Relaxed structures from a DFT study of these cases:
- the reaction Si* + F* + H2O(g) → Si(OH)* + HF(g) at a top Si atom (originally bonded to 3 O and 1 F) on α-cristobalite SiO2(101) with 4.9 F per nm²
- a top Si atom (originally bonded to 3 O and 1 F) carrying 1 OH (the surface has 1 F fewer) on α-cristobalite SiO2(101) with 4.9 F per nm²

They can include metastable forms and reference structures, such as a clean host or a free molecule. Learned potentials proposed many of the starting structures, and made any amorphous part.

A slab (F7H9O57Si32), relaxed in r2SCAN+rVV10 with the first 40 atoms held:
105
Lattice="12.8567 0 0 -2.0524 12.6918 0 0 0 27.5" pbc="T T F"
H 7.08 2.814 6
H 3.353 5.987 6
H -0.375 9.16 6
H 8.755 12.333 6
H 1.73 0.184 6.474
H 10.859 3.357 6.474
H 7.132 6.53 6.474
H 3.405 9.703 6.474
O 5.86 1.102 7.332
O 2.133 4.275 7.332
O 11.262 7.448 7.332
O 7.535 10.621 7.332
Si 6.589 2.542 7.355
Si 2.862 5.715 7.355
Si -0.866 8.888 7.355
Si 8.264 12.061 7.355
Si 2.254 0.295 7.843
O 9.267 0.518 7.773
Si 11.383 3.467 7.843
O 5.539 3.691 7.773
Si 7.656 6.64 7.843
O 1.812 6.864 7.773
Si 3.929 9.813 7.843
O 10.941 10.037 7.773
O 0 2.816 7.898
O 9.129 5.989 7.898
O 5.402 9.162 7.898
O 1.675 12.335 7.898
Si 5.232 0.017 8.345
O 2.383 1.84 8.29
Si 1.505 3.19 8.345
O 11.512 5.013 8.29
Si 10.634 6.363 8.345
O 7.785 8.186 8.29
Si 6.907 9.536 8.345
O 4.058 11.358 8.29
O 7.806 2.577 8.414
O 4.078 5.75 8.414
O 0.351 8.923 8.414
O 9.481 12.096 8.414
Si 9.105 1.719 8.846
Si 5.375 4.891 8.847
Si 1.649 8.065 8.845
Si 10.778 11.238 8.842
O 10.407 2.676 8.865
O 6.68 5.846 8.865
O 2.953 9.02 8.865
O -0.775 12.192 8.866
O 5.258 0.648 9.832
O 1.541 3.824 9.83
O 10.663 6.99 9.835
O 6.935 10.163 9.834
O 8.922 1.125 10.335
O 5.169 4.297 10.33
O 1.446 7.477 10.332
O 10.569 10.64 10.325
Si 4.689 0.393 11.32
O 0.207 2.129 11.293
Si 0.977 3.555 11.315
O 9.338 5.302 11.323
Si 10.099 6.727 11.323
O 5.632 8.466 11.33
Si 6.375 9.9 11.324
O 1.893 11.647 11.319
O 3.651 1.556 11.719
O -0.065 4.722 11.712
O 9.07 7.901 11.725
O 5.336 11.065 11.724
Si 9.505 1.294 11.834
Si 5.763 4.447 11.827
Si 2.051 7.637 11.824
Si -1.675 10.803 11.811
O 10.977 0.637 11.95
O 7.237 3.79 11.898
O 3.519 6.975 11.901
O -0.209 10.136 11.886
O 9.646 2.852 12.236
O 5.918 6.006 12.232
O 2.196 9.193 12.235
O -1.518 12.363 12.205
Si 12.501 1.006 12.296
Si 8.741 4.179 12.312
Si 5.03 7.342 12.315
Si 1.298 10.523 12.303
O 5.905 0.419 12.382
O 2.166 3.57 12.397
O 11.309 6.756 12.391
O 7.588 9.943 12.388
O 8.509 0.526 12.836
Si 3.48 2.726 12.839
O 4.778 3.684 12.838
Si -0.233 5.915 12.787
O 1.059 6.872 12.835
Si 8.898 9.099 12.794
O 10.194 10.053 12.836
Si 5.159 12.267 12.79
F -0.225 1.561 13.769
F 8.783 4.742 13.779
F 5.074 7.901 13.784
F 1.318 11.089 13.772
F -0.429 5.308 14.219
F 8.698 8.505 14.229
F 4.955 11.669 14.224
O 3.345 2.151 14.333
H 2.524 1.753 14.629
